Relaxed surfaces of Mg2InSbO6 (R3)

Miller indices refer to the conventional cell with roughly a = 5.3 Å, c = 14.2 Å. A slab's termination, or an adsorbate's site, needn't be the most stable one. Unless it was free, the lattice is the bulk crystal's, which may come from another functional.

A (0001) slab (3 In, 6 Mg, 18 O and 3 Sb atoms), relaxed in r2SCAN with the first 10 atoms held:
30
Lattice="5.2849 0 0 -2.6425 4.5769 0 0 0 27.6687" pbc="T T F"
Mg 0 3.051 11.828
O 3.636 0.118 12.62
O 0.926 1.369 12.62
O 3.365 3.09 12.62
Sb 2.642 1.526 13.576
In 0 0 14.179
O 1.957 0.165 14.919
O 4.163 1.612 14.919
O 1.807 2.8 14.919
Mg 0 3.051 15.84
Mg 0 0 7.699
O 0.913 1.654 7.955
O -1.666 2.959 7.955
O 0.753 4.541 7.955
Sb 0 3.051 8.952
In 2.642 1.526 9.282
O -0.727 1.679 10.253
O 1.552 3.108 10.253
O -0.825 4.367 10.253
Mg 0 0 11.162
Mg 2.642 1.526 16.442
O 0.758 1.526 17.34
O -1.7 3.158 17.34
O 0.942 4.471 17.34
Sb 0 0 18.384
In 0 3.051 18.752
O 1.562 0.015 19.629
O 4.491 1.346 19.629
O 1.874 3.216 19.629
Mg 2.642 1.526 19.911

A (10-17) slab (6 In, 12 Mg, 36 O and 6 Sb atoms), relaxed in r2SCAN with the first 24 atoms held:
60
Lattice="5.2849 0 0 -2.6425 11.6512 0 0 0 26.1945" pbc="T T F"
Mg 2.642 4.07 11.24
O 0.926 7.585 11.204
Mg 0 5.727 11.258
O 1.957 2.152 11.408
O -1.649 8.732 11.705
Sb 2.642 0.368 12.096
In 0 2.007 12.153
O -0.835 3.932 12.185
O 0.723 10.203 12.346
O 1.521 5.021 12.66
O 0.926 0.129 13.034
Mg 0 8.265 13.07
Mg 2.642 9.922 13.088
O -0.686 6.347 13.238
O 3.636 1.276 13.535
Sb 0 4.563 13.926
In 2.642 6.202 13.983
O 1.807 8.128 14.015
O 0.723 2.747 14.176
O -1.122 9.216 14.49
Mg 0 0.809 14.9
Mg 2.642 2.466 14.918
O 3.569 4.324 14.864
O 1.957 10.542 15.068
O 1.5 3.825 7.217
O -0.747 5.201 7.671
Mg -0.068 6.935 8.175
Sb 0.076 3.506 8.446
In 2.61 5.125 8.42
O 1.795 7.057 8.498
O 0.603 1.642 8.707
O -1.071 8.313 9
O 3.575 3.236 9.209
Mg 2.47 1.607 9.539
O 1.927 9.668 9.587
Mg 2.674 11.501 9.623
O 0.981 4.469 9.886
Sb 2.645 7.864 10.166
O -0.772 11.398 10.251
O 3.423 6.004 10.376
In 0.012 9.436 10.404
O 4.122 0.856 10.78
O 1.024 5.502 15.295
O 1.829 0.668 15.833
Sb 2.627 8.755 15.759
O 3.349 6.921 16.017
In -0.001 10.325 16.066
O 4.201 1.877 16.25
Mg -0.026 6.633 16.638
O 0.932 8.388 16.636
Mg 2.942 4.911 16.711
O 1.935 3.212 16.891
O -1.755 9.677 17.209
Sb 2.714 1.443 17.592
O -0.611 5.037 17.601
In 0 3.074 17.808
O 0.791 11.269 17.828
Mg 2.694 11.22 18.089
O 1.014 1.184 18.477
O 3.717 2.32 18.945
